Relaxed structures from a DFT study of the (42-63) twin boundary in hcp Ru

They can include metastable forms and reference structures, such as a clean host or a free molecule. Learned potentials proposed many of the starting structures, and made any amorphous part.

One form of the boundary (Ru118), relaxed in r2SCAN:
118
Lattice="7.1544 0 0 -0.511 8.9287 0 0 0 25.5355" pbc="T T T"
Ru 2.946 8.486 0.068
Ru -0.121 6.26 0.151
Ru 5.504 4.132 0.465
Ru 2.425 1.934 0.581
Ru 0.372 8.744 0.946
Ru 4.483 6.526 0.956
Ru 2.95 4.403 1.345
Ru 7.022 2.2 1.435
Ru 5.506 0.069 1.722
Ru 1.909 6.794 1.847
Ru 4.487 2.442 2.216
Ru 0.37 4.671 2.225
Ru 2.948 0.346 2.605
Ru 6.505 7.074 2.721
Ru 5.01 4.9 2.962
Ru 1.911 2.718 3.125
Ru 3.964 7.31 3.433
Ru 0.386 0.61 3.499
Ru 2.424 5.201 3.883
Ru 6.533 3.005 4.043
Ru 5.022 0.825 4.238
Ru 1.407 7.583 4.399
Ru 3.966 3.248 4.697
Ru -0.084 5.465 4.777
Ru 2.386 1.124 5.148
Ru 6.001 7.845 5.337
Ru 4.499 5.67 5.354
Ru 1.435 3.513 5.727
Ru 3.464 8.101 5.915
Ru -0.051 1.427 6.222
Ru 1.878 6.012 6.417
Ru 4.498 1.687 6.565
Ru 6.089 3.838 6.683
Ru 0.847 8.395 7.115
Ru 3.525 4.179 7.209
Ru 4.743 6.568 7.55
Ru 2.199 1.883 7.645
Ru -0.034 6.251 8.099
Ru 3.216 8.611 8.358
Ru 1.078 3.998 8.536
Ru 5.406 1.82 8.703
Ru 2.685 6.052 9.025
Ru 5.821 8.314 9.125
Ru 0.622 1.526 9.484
Ru 3.689 3.671 9.603
Ru 1.184 8.045 9.843
Ru 5.208 5.832 9.937
Ru 3.213 1.243 10.327
Ru 6.279 3.47 10.421
Ru 0.611 5.593 10.672
Ru 3.709 7.793 10.787
Ru 5.736 0.966 11.201
Ru 1.678 3.203 11.174
Ru 3.183 5.307 11.58
Ru 6.256 7.524 11.634
Ru 1.145 0.719 11.95
Ru 4.228 2.934 12.104
Ru 5.748 5.061 12.454
Ru 1.644 7.258 12.453
Ru 3.697 0.443 12.835
Ru 6.765 2.669 12.919
Ru 1.139 4.796 13.233
Ru 4.219 6.994 13.349
Ru 6.271 0.184 13.714
Ru 2.161 2.402 13.724
Ru 3.693 4.526 14.112
Ru -0.378 6.729 14.203
Ru 1.137 8.86 14.49
Ru 4.734 2.135 14.615
Ru 6.274 4.258 14.992
Ru 2.156 6.487 14.984
Ru 3.695 8.583 15.373
Ru 0.139 1.855 15.489
Ru 1.634 4.029 15.73
Ru 4.732 6.211 15.893
Ru 2.679 1.619 16.201
Ru 6.257 8.319 16.267
Ru 4.22 3.728 16.65
Ru 0.11 5.924 16.81
Ru 1.621 8.103 17.006
Ru 5.237 1.346 17.167
Ru 6.728 3.464 17.545
Ru 2.677 5.68 17.464
Ru 4.257 7.804 17.916
Ru 0.642 1.083 18.105
Ru 2.144 3.259 18.122
Ru 5.208 5.415 18.495
Ru 3.179 0.828 18.682
Ru 6.694 7.502 18.99
Ru 4.765 2.917 19.185
Ru 2.145 7.242 19.332
Ru 0.555 5.091 19.451
Ru 5.797 0.533 19.883
Ru 3.118 4.75 19.977
Ru 1.901 2.361 20.317
Ru 4.444 7.046 20.413
Ru 6.677 2.678 20.867
Ru 3.427 0.317 21.126
Ru 5.566 4.931 21.304
Ru 1.238 7.108 21.471
Ru 3.958 2.876 21.793
Ru 0.823 0.615 21.892
Ru 6.022 7.403 22.252
Ru 2.955 5.258 22.371
Ru 5.46 0.884 22.61
Ru 1.435 3.097 22.705
Ru 3.43 7.686 23.094
Ru 0.364 5.459 23.189
Ru 6.032 3.335 23.44
Ru 2.934 1.136 23.555
Ru 4.965 5.725 23.942
Ru 0.908 7.963 23.969
Ru 3.461 3.621 24.348
Ru 0.388 1.405 24.402
Ru 5.498 8.21 24.717
Ru 2.415 5.994 24.872
Ru 5 1.67 25.22
Ru 0.896 3.867 25.221

One form of the boundary (Ru112), relaxed in r2SCAN:
112
Lattice="7.1544 0 0 -0.511 8.9287 0 0 0 24.3418" pbc="T T T"
Ru 6.254 1.189 0.146
Ru 2.67 7.904 0.219
Ru 5.233 3.571 0.62
Ru 1.136 5.787 0.565
Ru 3.686 1.462 0.999
Ru 0.109 8.168 1.074
Ru 5.735 6.038 1.421
Ru 2.679 3.848 1.468
Ru 1.158 1.707 1.805
Ru 4.725 8.405 1.87
Ru 0.097 4.121 2.311
Ru 3.184 6.316 2.286
Ru 5.763 1.978 2.668
Ru 2.17 8.706 2.795
Ru 0.652 6.569 3.113
Ru 4.741 4.339 3.153
Ru 3.17 2.255 3.524
Ru 0.104 0.034 3.568
Ru 2.12 4.635 4.045
Ru 5.276 6.813 3.978
Ru 0.603 2.503 4.25
Ru 4.719 0.307 4.306
Ru 6.776 4.799 4.947
Ru 2.681 7.102 4.886
Ru 5.181 2.709 5.334
Ru 2.066 0.654 5.442
Ru 4.139 5.083 5.474
Ru 0.165 7.36 5.512
Ru 4.416 0.592 6.623
Ru 0.424 2.867 6.584
Ru 1.812 5.091 6.656
Ru 4.955 7.145 6.788
Ru 7.046 0.313 7.183
Ru 2.95 2.605 7.221
Ru 4.494 4.724 7.78
Ru 0.36 6.931 7.847
Ru 2.397 0.133 8.052
Ru 5.545 2.314 8.134
Ru -0.136 4.461 8.538
Ru 2.933 6.68 8.578
Ru 0.925 2.068 8.991
Ru 4.501 8.766 8.951
Ru 2.447 4.205 9.306
Ru 5.521 6.403 9.431
Ru 3.455 1.813 9.816
Ru -0.14 8.547 9.791
Ru 4.995 3.904 10.235
Ru 0.92 6.134 10.295
Ru 2.439 8.274 10.634
Ru 6.008 1.535 10.683
Ru 0.382 3.667 11.029
Ru 3.447 5.89 11.101
Ru 1.408 1.286 11.537
Ru 4.996 7.997 11.481
Ru 2.941 3.403 11.882
Ru 6.016 5.614 11.958
Ru 0.39 7.74 12.316
Ru 3.974 1.024 12.39
Ru 5.507 3.141 12.736
Ru 1.41 5.358 12.791
Ru 6.535 0.76 13.245
Ru 2.957 7.466 13.17
Ru 0.908 2.891 13.592
Ru 3.964 5.081 13.639
Ru 1.919 0.524 14.041
Ru 5.485 7.222 13.976
Ru 3.46 2.613 14.457
Ru 6.546 4.808 14.482
Ru 0.88 6.951 14.839
Ru 4.474 0.223 14.966
Ru 5.992 2.36 15.284
Ru 1.902 4.589 15.324
Ru 3.473 6.674 15.695
Ru 6.54 8.895 15.738
Ru 1.368 2.116 16.149
Ru 4.524 4.293 16.216
Ru 6.04 6.426 16.421
Ru 1.924 8.622 16.477
Ru 3.962 1.827 17.057
Ru -0.133 4.129 17.118
Ru 1.462 6.22 17.505
Ru 2.504 3.846 17.644
Ru 4.578 8.275 17.612
Ru 6.479 1.569 17.683
Ru 4.831 3.838 18.827
Ru 6.219 6.061 18.755
Ru 2.227 8.336 18.794
Ru 1.688 1.783 18.959
Ru 3.693 6.324 19.392
Ru -0.403 8.615 19.354
Ru 6.284 1.998 20.018
Ru 2.149 4.204 19.951
Ru 4.246 8.795 20.223
Ru 1.098 6.615 20.304
Ru 3.71 2.249 20.749
Ru 6.779 4.467 20.709
Ru 2.143 0.163 21.122
Ru 5.719 6.86 21.162
Ru 4.196 4.723 21.476
Ru 1.122 2.526 21.602
Ru 6.783 0.382 21.962
Ru 3.188 7.115 21.987
Ru 1.648 5.025 22.406
Ru 5.723 2.794 22.466
Ru 4.205 0.655 22.805
Ru 0.635 7.393 22.854
Ru 6.261 5.261 23.2
Ru 3.197 3.039 23.272
Ru 1.648 0.931 23.652
Ru 5.235 7.643 23.708
Ru 0.628 3.314 24.129
Ru 3.702 5.526 24.052

One form of the boundary (Ru228), relaxed in r2SCAN:
228
Lattice="14.3088 0 0 -0.511 8.9287 0 0 0 24.7185" pbc="T T T"
Ru 0.529 1.794 0.058
Ru 7.691 1.798 0.089
Ru 3.601 4.016 0.124
Ru 10.74 4.027 0.109
Ru 12.805 8.599 0.435
Ru 5.655 8.588 0.461
Ru 2.551 6.419 0.587
Ru 9.712 6.407 0.596
Ru 1.048 4.263 0.852
Ru 8.201 4.273 0.895
Ru 5.136 2.056 0.978
Ru 12.284 2.06 0.953
Ru 3.076 8.874 1.334
Ru 10.228 8.873 1.336
Ru 0.03 6.652 1.351
Ru 7.188 6.654 1.374
Ru 12.803 4.537 1.71
Ru 2.558 2.326 1.82
Ru 9.711 2.333 1.83
Ru 5.646 4.548 1.762
Ru 1.026 0.196 2.134
Ru 8.186 0.197 2.16
Ru 4.62 6.926 2.234
Ru 11.781 6.915 2.225
Ru 0.013 2.594 2.633
Ru 3.084 4.807 2.591
Ru 10.242 4.803 2.6
Ru 7.17 2.583 2.665
Ru 5.635 0.463 3.01
Ru 12.785 0.468 2.992
Ru 2.05 7.193 3.077
Ru 9.208 7.187 3.106
Ru 0.528 5.062 3.441
Ru 4.615 2.853 3.457
Ru 11.783 2.86 3.463
Ru 7.675 5.068 3.462
Ru 3.095 0.733 3.829
Ru 10.252 0.737 3.834
Ru 13.804 7.45 3.945
Ru 6.64 7.447 3.996
Ru 2.045 3.117 4.3
Ru 9.209 3.122 4.344
Ru 5.129 5.305 4.285
Ru 12.289 5.322 4.294
Ru 0.533 1 4.704
Ru 7.708 1.03 4.729
Ru 11.252 7.687 4.732
Ru 4.098 7.694 4.771
Ru 2.564 5.571 5.088
Ru 9.726 5.587 5.149
Ru 6.658 3.418 5.247
Ru 13.807 3.387 5.235
Ru 5.181 1.326 5.469
Ru 12.331 1.287 5.491
Ru 1.563 7.956 5.572
Ru 8.71 7.96 5.607
Ru 4.094 3.629 6.023
Ru 11.261 3.625 5.974
Ru 0.063 5.837 6.062
Ru 2.489 1.531 6.236
Ru 7.124 5.844 6.156
Ru 9.706 1.473 6.283
Ru 13.299 8.245 6.427
Ru 6.077 8.28 6.443
Ru 11.872 6.089 6.827
Ru 1.551 3.869 6.898
Ru 8.714 3.851 6.914
Ru 3.636 8.708 7.116
Ru 10.889 8.581 7.17
Ru 0.018 1.737 7.369
Ru 7.172 1.726 7.399
Ru 2.232 6.38 7.512
Ru 9.309 6.382 7.557
Ru 6.077 4.002 7.878
Ru 13.194 3.967 7.89
Ru 4.858 6.524 7.901
Ru 0.663 8.457 8.238
Ru 3.673 4.228 8.325
Ru 7.787 8.47 8.278
Ru 10.799 4.265 8.351
Ru 2.656 1.699 8.68
Ru 9.76 1.783 8.693
Ru -0.007 6.01 8.862
Ru 7.19 6.019 8.956
Ru 5.155 1.423 9.285
Ru 12.295 1.453 9.266
Ru 3.097 8.14 9.331
Ru 10.212 8.194 9.354
Ru 0.955 3.575 9.471
Ru 8.088 3.589 9.506
Ru 12.814 7.954 9.743
Ru 5.711 7.957 9.883
Ru 2.493 5.704 10.012
Ru 9.679 5.726 10.041
Ru 0.53 1.113 10.198
Ru 7.684 1.138 10.246
Ru 3.57 3.233 10.522
Ru 10.725 3.277 10.545
Ru 5.079 5.417 10.53
Ru 12.246 5.423 10.587
Ru 0.977 7.676 10.77
Ru 8.142 7.683 10.819
Ru 3.059 0.813 11.216
Ru 10.208 0.85 11.216
Ru 6.133 3.068 11.194
Ru 13.303 3.056 11.153
Ru 0.476 5.178 11.506
Ru 7.637 5.181 11.537
Ru 3.597 7.343 11.69
Ru 10.754 7.367 11.69
Ru 5.611 0.599 11.945
Ru 12.772 0.597 11.897
Ru 1.522 2.801 12.036
Ru 8.673 2.809 12.064
Ru 6.107 7.131 12.448
Ru 13.269 7.135 12.417
Ru 3.058 4.901 12.468
Ru 10.197 4.913 12.483
Ru 0.993 0.33 12.794
Ru 8.143 0.34 12.82
Ru 11.247 2.509 12.946
Ru 4.086 2.522 12.956
Ru 12.749 4.666 13.211
Ru 5.597 4.656 13.254
Ru 1.514 6.868 13.313
Ru 8.662 6.872 13.337
Ru 3.569 0.055 13.695
Ru 10.721 0.055 13.693
Ru 6.61 2.274 13.733
Ru 13.767 2.277 13.71
Ru 0.994 4.391 14.07
Ru 8.152 4.38 14.121
Ru 4.087 6.596 14.19
Ru 11.24 6.602 14.179
Ru 5.611 8.731 14.519
Ru 12.771 8.733 14.493
Ru 2.017 2.014 14.584
Ru 9.178 2.003 14.593
Ru 3.556 4.126 14.959
Ru 10.713 4.121 14.951
Ru 6.628 6.346 15.024
Ru 13.785 6.335 14.993
Ru 11.747 1.736 15.436
Ru 1.012 8.46 15.351
Ru 8.163 8.465 15.369
Ru 4.59 1.741 15.465
Ru 6.123 3.86 15.821
Ru 13.27 3.867 15.801
Ru 2.015 6.069 15.822
Ru 9.182 6.076 15.816
Ru 3.546 8.192 16.193
Ru 10.703 8.196 16.188
Ru -0.006 1.479 16.304
Ru 7.157 1.481 16.355
Ru 8.669 3.624 16.644
Ru 1.509 3.606 16.653
Ru 4.589 5.806 16.703
Ru 11.752 5.811 16.66
Ru 2.545 1.241 17.091
Ru 9.7 1.235 17.13
Ru 6.09 7.899 17.089
Ru 13.265 7.929 17.063
Ru 11.234 3.358 17.447
Ru 4.072 3.341 17.509
Ru -0.009 5.541 17.595
Ru 7.14 5.511 17.606
Ru 8.616 7.603 17.828
Ru 12.235 0.973 17.931
Ru 1.467 7.642 17.851
Ru 5.088 0.969 17.966
Ru 2.537 5.304 18.333
Ru 13.735 3.091 18.421
Ru 9.704 5.3 18.382
Ru 6.674 3.084 18.515
Ru 11.308 7.397 18.596
Ru 4.092 7.456 18.642
Ru 7.721 0.649 18.802
Ru 0.499 0.684 18.787
Ru 1.926 2.84 19.186
Ru 5.084 5.078 19.273
Ru 12.246 5.059 19.257
Ru 10.161 0.221 19.476
Ru 2.908 0.348 19.529
Ru 13.78 7.192 19.728
Ru 6.626 7.203 19.758
Ru 4.488 2.547 19.916
Ru 11.566 2.548 19.872
Ru 7.721 4.926 20.238
Ru 0.604 4.962 20.249
Ru 8.939 2.405 20.26
Ru 6.011 0.459 20.637
Ru 13.134 0.471 20.597
Ru 2.998 4.664 20.71
Ru 10.125 4.7 20.684
Ru 11.141 7.229 21.039
Ru 4.038 7.145 21.052
Ru 13.805 2.919 21.222
Ru 6.608 2.91 21.315
Ru 1.503 7.476 21.625
Ru 8.643 7.506 21.644
Ru 3.585 0.734 21.713
Ru 10.701 0.788 21.69
Ru 12.842 5.354 21.83
Ru 5.709 5.339 21.865
Ru 0.984 0.975 22.102
Ru 8.086 0.972 22.243
Ru 4.119 3.203 22.4
Ru 11.304 3.225 22.372
Ru 6.113 7.79 22.605
Ru 13.268 7.815 22.558
Ru 1.552 3.506 22.946
Ru 8.718 3.512 22.889
Ru 3.073 5.651 22.904
Ru 10.228 5.696 22.882
Ru 12.821 1.252 23.129
Ru 5.656 1.245 23.178
Ru 0.495 5.872 23.512
Ru 7.665 5.86 23.554
Ru 3.589 8.078 23.575
Ru 10.739 8.115 23.575
Ru 6.161 3.748 23.896
Ru 13.322 3.751 23.866
Ru 3.044 1.562 24.049
Ru 10.2 1.585 24.05
Ru 1.025 8.332 24.256
Ru 8.186 8.33 24.304
Ru 5.125 6.12 24.423
Ru 12.276 6.128 24.395

One form of the boundary (Ru120), relaxed in r2SCAN:
120
Lattice="7.1544 0 0 -0.511 8.9287 0 0 0 25.9955" pbc="T T T"
Ru 3.218 8.727 0.087
Ru 0.141 6.497 0.155
Ru 5.763 4.382 0.468
Ru 2.69 2.189 0.6
Ru 1.165 0.055 0.956
Ru 4.748 6.772 0.956
Ru 3.213 4.651 1.353
Ru 0.143 2.458 1.452
Ru 5.774 0.316 1.752
Ru 2.182 7.03 1.85
Ru 0.645 4.918 2.233
Ru 4.742 2.701 2.251
Ru 3.2 0.583 2.624
Ru -0.359 7.3 2.673
Ru 5.269 5.175 2.993
Ru 2.187 2.978 3.169
Ru 0.655 0.867 3.481
Ru 4.225 7.557 3.484
Ru 2.701 5.454 3.936
Ru 6.78 3.254 3.994
Ru 5.262 1.112 4.262
Ru 1.644 7.826 4.41
Ru 4.234 3.501 4.749
Ru 0.16 5.67 4.8
Ru 6.255 8.083 5.132
Ru 2.727 1.381 5.214
Ru 4.749 5.921 5.468
Ru 1.725 3.769 5.77
Ru 0.219 1.696 6.001
Ru 3.747 8.312 5.986
Ru 2.17 6.25 6.541
Ru 6.31 4.075 6.648
Ru 4.78 1.936 6.673
Ru 1.041 8.563 6.924
Ru 3.717 4.221 7.368
Ru 5.819 8.857 7.461
Ru 2.302 1.935 7.825
Ru 4.521 6.581 7.822
Ru -0.052 6.356 8.205
Ru 2.893 8.378 8.562
Ru 0.722 3.797 8.672
Ru 4.999 1.54 9.009
Ru 2.42 5.816 9.193
Ru 0.376 1.286 9.597
Ru 5.514 8.048 9.635
Ru 3.411 3.458 9.799
Ru 4.993 5.56 10.129
Ru 0.938 7.825 10.176
Ru 2.934 0.995 10.551
Ru 6.015 3.198 10.624
Ru 0.364 5.332 10.849
Ru 3.435 7.509 11.048
Ru 1.402 2.973 11.396
Ru 5.472 0.725 11.508
Ru 2.926 5.055 11.799
Ru 6.011 7.219 11.963
Ru 0.865 0.481 12.196
Ru 3.945 2.695 12.316
Ru 5.482 4.788 12.69
Ru 1.374 7.016 12.698
Ru 3.425 0.202 13.084
Ru 6.502 2.432 13.152
Ru 0.88 4.547 13.465
Ru 3.953 6.74 13.598
Ru 1.896 2.157 13.954
Ru 5.478 8.874 13.954
Ru 3.43 4.278 14.351
Ru 6.501 6.47 14.45
Ru 4.461 1.899 14.848
Ru 0.869 8.613 14.75
Ru 5.998 4.01 15.231
Ru 1.901 6.228 15.249
Ru 3.443 8.345 15.621
Ru 7.003 1.628 15.67
Ru 1.374 3.754 15.991
Ru 4.457 5.951 16.167
Ru 2.418 1.372 16.481
Ru 5.988 8.062 16.479
Ru 3.943 3.474 16.934
Ru -0.137 5.674 16.991
Ru 1.382 7.817 17.26
Ru 5 1.103 17.408
Ru 2.409 5.428 17.746
Ru 6.483 3.258 17.798
Ru 0.388 0.846 18.13
Ru 3.917 7.548 18.211
Ru 1.894 3.008 18.466
Ru 4.918 5.16 18.768
Ru 2.897 0.616 18.984
Ru 6.425 7.233 18.999
Ru 4.474 2.679 19.539
Ru 0.333 4.854 19.646
Ru 1.863 6.993 19.671
Ru 5.603 0.365 19.922
Ru 2.926 4.707 20.366
Ru 0.824 0.072 20.458
Ru 2.122 2.347 20.82
Ru 4.341 6.993 20.822
Ru 6.695 2.573 21.203
Ru 3.751 0.551 21.56
Ru 5.922 5.131 21.67
Ru 1.645 7.389 22.007
Ru 4.224 3.113 22.191
Ru 1.13 0.88 22.633
Ru 6.267 7.643 22.595
Ru 3.233 5.47 22.797
Ru 1.65 3.369 23.126
Ru 5.705 1.103 23.174
Ru 3.71 7.934 23.548
Ru 0.628 5.731 23.622
Ru 6.28 3.596 23.846
Ru 3.208 1.419 24.045
Ru 5.241 5.955 24.394
Ru 1.171 8.203 24.506
Ru 3.718 3.874 24.797
Ru 0.632 1.71 24.961
Ru 5.779 8.447 25.194
Ru 2.699 6.233 25.313
Ru 5.269 1.912 25.696
Ru 1.161 4.14 25.688

The cleaved cell (Ru118, net moment 1.4 μB), relaxed in r2SCAN:
118
Lattice="7.1544 0 0 -0.511 8.9287 0 0 0 38.5355" pbc="T T F"
Ru 3.268 8.523 6.747
Ru 5.267 1.789 7.074
Ru 1.185 3.987 7.145
Ru 2.697 6.09 7.458
Ru 5.722 8.348 7.558
Ru 0.615 1.484 7.833
Ru 3.667 3.734 7.911
Ru 5.229 5.82 8.261
Ru 1.128 8.069 8.27
Ru 3.186 1.214 8.593
Ru 6.305 3.487 8.734
Ru 0.637 5.583 9.018
Ru 3.754 7.808 9.149
Ru 5.774 0.999 9.465
Ru 1.704 3.195 9.515
Ru 3.224 5.328 9.887
Ru 6.28 7.512 9.982
Ru 1.16 0.714 10.307
Ru 4.23 2.931 10.391
Ru 5.755 5.059 10.764
Ru 1.668 7.258 10.795
Ru 3.716 0.455 11.17
Ru 6.777 2.661 11.259
Ru 1.155 4.8 11.564
Ru 4.228 6.996 11.692
Ru 6.278 0.184 12.054
Ru 2.181 2.404 12.066
Ru 3.718 4.52 12.442
Ru -0.368 6.726 12.534
Ru 1.15 8.858 12.823
Ru 4.751 2.134 12.939
Ru 6.287 4.255 13.323
Ru 2.173 6.484 13.32
Ru 3.714 8.588 13.701
Ru 0.156 1.86 13.815
Ru 1.653 4.029 14.06
Ru 4.749 6.208 14.23
Ru 2.695 1.615 14.539
Ru 6.274 8.318 14.6
Ru 4.23 3.727 14.978
Ru 0.128 5.925 15.132
Ru 1.635 8.098 15.348
Ru 5.254 1.347 15.501
Ru 2.692 5.679 15.802
Ru 6.747 3.466 15.87
Ru 4.266 7.804 16.246
Ru 0.659 1.084 16.44
Ru 2.159 3.257 16.455
Ru 5.222 5.415 16.822
Ru 3.196 0.831 17.016
Ru 6.714 7.502 17.299
Ru 4.789 2.918 17.518
Ru 2.166 7.243 17.671
Ru 0.572 5.091 17.784
Ru 5.818 0.531 18.212
Ru 3.14 4.75 18.308
Ru 1.916 2.365 18.65
Ru 4.466 7.046 18.746
Ru 6.691 2.677 19.205
Ru 3.448 0.322 19.459
Ru 5.588 4.935 19.642
Ru 1.255 7.113 19.803
Ru 3.974 2.882 20.129
Ru 0.844 0.616 20.226
Ru 6.037 7.407 20.59
Ru 2.978 5.268 20.702
Ru 5.48 0.893 20.95
Ru 1.454 3.102 21.035
Ru 3.45 7.693 21.433
Ru 0.385 5.465 21.521
Ru 6.052 3.344 21.777
Ru 2.951 1.143 21.889
Ru 4.986 5.731 22.286
Ru 0.93 7.967 22.299
Ru 0.406 1.411 22.727
Ru 3.482 3.626 22.674
Ru 5.517 8.218 23.055
Ru 2.437 5.999 23.206
Ru 0.916 3.873 23.544
Ru 5.019 1.674 23.568
Ru 2.967 8.49 23.936
Ru -0.101 6.264 24.013
Ru 5.52 4.146 24.344
Ru 2.45 1.944 24.443
Ru 4.504 6.539 24.846
Ru 0.397 8.748 24.797
Ru 2.974 4.412 25.224
Ru -0.111 2.201 25.285
Ru 5.523 0.078 25.628
Ru 1.937 6.795 25.704
Ru 4.5 2.455 26.1
Ru 0.402 4.675 26.06
Ru 2.959 0.348 26.463
Ru 6.54 7.078 26.563
Ru 5.008 4.932 26.865
Ru 1.938 2.732 26.978
Ru 0.409 0.604 27.333
Ru 3.974 7.331 27.372
Ru 2.443 5.2 27.745
Ru 6.544 3.002 27.828
Ru 5.006 0.858 28.162
Ru 1.452 7.592 28.272
Ru -0.082 5.467 28.607
Ru 3.997 3.263 28.666
Ru 2.488 1.138 29.017
Ru 6.013 7.878 29.101
Ru 4.529 5.754 29.371
Ru 1.414 3.513 29.544
Ru 7.036 1.426 29.868
Ru 3.46 8.082 29.925
Ru 6.005 3.771 30.304
Ru 1.907 6.002 30.268
Ru 4.46 1.711 30.579
Ru 0.887 8.336 30.705
Ru 6.426 6.324 31.011
Ru 3.494 4.085 31.088
Ru 1.99 1.903 31.388
Ru 4.127 6.44 31.789

The cleaved cell (Ru118, net moment 2.6 μB), relaxed in r2SCAN:
118
Lattice="7.1544 0 0 -0.511 8.9287 0 0 0 38.5355" pbc="T T F"
Ru 3.257 8.54 6.715
Ru 5.266 1.744 7.051
Ru 2.723 6.099 7.486
Ru 5.732 8.315 7.532
Ru 0.604 1.472 7.818
Ru 3.722 3.746 7.898
Ru 5.254 5.82 8.248
Ru 1.129 8.049 8.227
Ru 3.183 1.226 8.572
Ru 6.297 3.497 8.706
Ru 0.659 5.576 8.98
Ru 3.745 7.778 9.108
Ru 5.782 0.975 9.438
Ru 1.702 3.19 9.481
Ru 3.217 5.311 9.878
Ru 6.287 7.503 9.954
Ru 1.159 0.709 10.259
Ru 4.254 2.924 10.343
Ru 5.757 5.056 10.749
Ru 1.67 7.254 10.759
Ru 3.716 0.44 11.134
Ru 6.785 2.659 11.214
Ru 1.153 4.799 11.523
Ru 4.231 6.988 11.66
Ru 6.279 0.178 12.023
Ru 2.176 2.41 12.002
Ru 3.724 4.51 12.407
Ru -0.364 6.716 12.504
Ru 1.153 8.858 12.787
Ru 4.751 2.122 12.905
Ru 6.288 4.245 13.293
Ru 2.173 6.478 13.286
Ru 3.712 8.58 13.666
Ru 0.155 1.851 13.783
Ru 1.654 4.021 14.021
Ru 4.752 6.203 14.198
Ru 2.699 1.61 14.494
Ru 6.277 8.312 14.569
Ru 4.234 3.719 14.943
Ru 0.13 5.919 15.101
Ru 1.636 8.093 15.311
Ru 5.256 1.34 15.463
Ru 6.746 3.459 15.838
Ru 2.695 5.671 15.766
Ru 4.27 7.801 16.213
Ru 0.659 1.079 16.401
Ru 2.16 3.249 16.414
Ru 5.223 5.409 16.79
Ru 3.193 0.823 16.98
Ru 6.717 7.495 17.267
Ru 4.788 2.907 17.481
Ru 2.167 7.234 17.634
Ru 0.576 5.08 17.747
Ru 5.824 0.525 18.181
Ru 3.14 4.744 18.27
Ru 1.914 2.362 18.612
Ru 4.466 7.042 18.711
Ru 6.69 2.678 19.169
Ru 3.448 0.321 19.42
Ru 5.591 4.937 19.608
Ru 1.251 7.113 19.765
Ru 3.972 2.882 20.091
Ru 0.843 0.619 20.188
Ru 6.036 7.412 20.553
Ru 2.979 5.272 20.662
Ru 5.479 0.895 20.913
Ru 1.455 3.107 20.998
Ru 3.449 7.695 21.394
Ru 0.384 5.468 21.484
Ru 6.051 3.345 21.742
Ru 2.952 1.147 21.852
Ru 4.986 5.734 22.248
Ru 0.93 7.97 22.264
Ru 3.483 3.629 22.634
Ru 0.406 1.414 22.691
Ru 5.517 8.221 23.02
Ru 2.439 6.003 23.168
Ru 5.018 1.675 23.528
Ru 0.917 3.875 23.506
Ru 2.969 8.49 23.899
Ru -0.101 6.267 23.977
Ru 5.519 4.148 24.308
Ru 2.45 1.942 24.397
Ru 4.504 6.54 24.816
Ru 0.394 8.75 24.759
Ru 2.976 4.414 25.177
Ru -0.111 2.206 25.25
Ru 5.52 0.08 25.592
Ru 1.938 6.797 25.664
Ru 0.398 4.679 26.028
Ru 4.498 2.457 26.066
Ru 2.962 0.344 26.431
Ru 6.537 7.083 26.533
Ru 5.013 4.93 26.84
Ru 1.943 2.722 26.918
Ru 0.406 0.621 27.303
Ru 3.977 7.329 27.341
Ru 2.447 5.201 27.692
Ru 6.541 2.998 27.798
Ru 5.002 0.861 28.13
Ru 1.448 7.6 28.227
Ru 3.982 3.245 28.596
Ru -0.088 5.475 28.57
Ru 2.49 1.13 28.977
Ru 6.017 7.874 29.075
Ru 4.513 5.743 29.356
Ru 1.439 3.517 29.469
Ru 7.04 1.411 29.849
Ru 3.471 8.087 29.89
Ru 1.958 5.993 30.22
Ru 6.046 3.768 30.336
Ru 4.469 1.732 30.549
Ru 0.874 8.365 30.673
Ru 3.486 4.076 31.076
Ru 6.402 6.258 31.052
Ru 1.965 1.94 31.364
Ru 0.956 4.36 31.82
Ru 4.142 6.43 31.774
